Computed properties of InGaAlTe3 (Cm)

InGaAlTe3 was built from Ga2AlTe3 (C2/m; itself a constructed crystal) by replacing 50% of the Ga by In in an ordered pattern.

VASP relaxed the cell in HSE06+D3, with PBE PAW potentials (Al, Ga_d, In_d, Te_GW), a 450 eV cutoff, Gaussian smearing of 0.02 eV, 25% exact exchange screened at 0.2 1/Å, and energies, forces and stresses corrected to twice the k-points along each axis by r2SCAN's change. A copy was also relaxed with r2SCAN+D3(BJ) (VASP).

Computing times, on virtual CPUs of a shared AMD EPYC server
Method | k-points | One run
HSE06+D3 (VASP) | 3×3×2 | 9.3 min on 16 CPUs
r2SCAN+D3(BJ) (VASP) | 6×6×3 | 3.2 min on 8 CPUs
r2SCAN+D4 (VASP) | 6×6×3 | 8.7 min on 4 CPUs
HLE17 (VASP) | 6×6×3 | 21 min on 4 CPUs
r2SCANh (VASP) | 4×4×2 | 11 min on 16 CPUs
One run is the wall time to compute the 12-atom cell from scratch, at fixed geometry with those k-points, plus any analysis of its bands, orbitals and charges, which differs between methods. Semilocal runs correct the energies, forces and stresses of HSE06+D3 (VASP) for a coarse k-mesh, and a single run's time leaves them out.

Spin-orbit coupling is left out of the properties listed below, though the crystal holds Te. HSE06+D3 (VASP): In tests on layered crystals, this functional mostly had a layer's own lattice within 1%, but put the layers 2 to 3% too far apart. The HSE06+D3 k-mesh is coarse, which can put its gap about 0.1 eV off.

data_InGaAlTe3
_symmetry_space_group_name_H-M 'Cm'
_symmetry_Int_Tables_number 8
_cell_length_a 18.12
_cell_length_b 4.158
_cell_length_c 10.857
_cell_angle_alpha 90
_cell_angle_beta 105.07
_cell_angle_gamma 90
loop_
_atom_site_label
_atom_site_fract_x
_atom_site_fract_y
_atom_site_fract_z
Al1 0.7476 0 0.2945
Al2 0.2567 0 0.7078
In1 0.9406 0 0.9111
Ga1 0.0693 0 0.0916
In2 0.6422 0 0.4208
Ga2 0.3536 0 0.5803
Te1 0.9506 0 0.6545
Te2 0.0374 0 0.3183
Te3 0.6615 0 0.6879
Te4 0.3417 0 0.3277
Te5 0.6583 0 0.06
Te6 0.3406 0 0.9456

Band gap (eV): HSE06+D3 gives 1.84, r2SCAN+D3(BJ) gives 1.44
Formation energy (eV/atom): r2SCAN+D3(BJ) gives −0.429
Volume per atom (Å³): HSE06+D3 gives 32.91, r2SCAN+D3(BJ) gives 32.55

In HSE06+D3 the gap is indirect. The machine-learned potential SevenNet-l3i5+D3(BJ) disagrees on the formation energy, giving −0.290 eV/atom. Rev-vdW-DF2 in the program VASP disagrees on the band gap, giving 0.96 eV.

At 0 K, the machine-learned potential SevenNet-l3i5+D3(BJ) finds no imaginary vibration in a supercell of 48 atoms. Its HSE06+D3 energy of mixing from Ga2AlTe3 and In2AlTe3 in the C2/m structure is +8 meV/atom.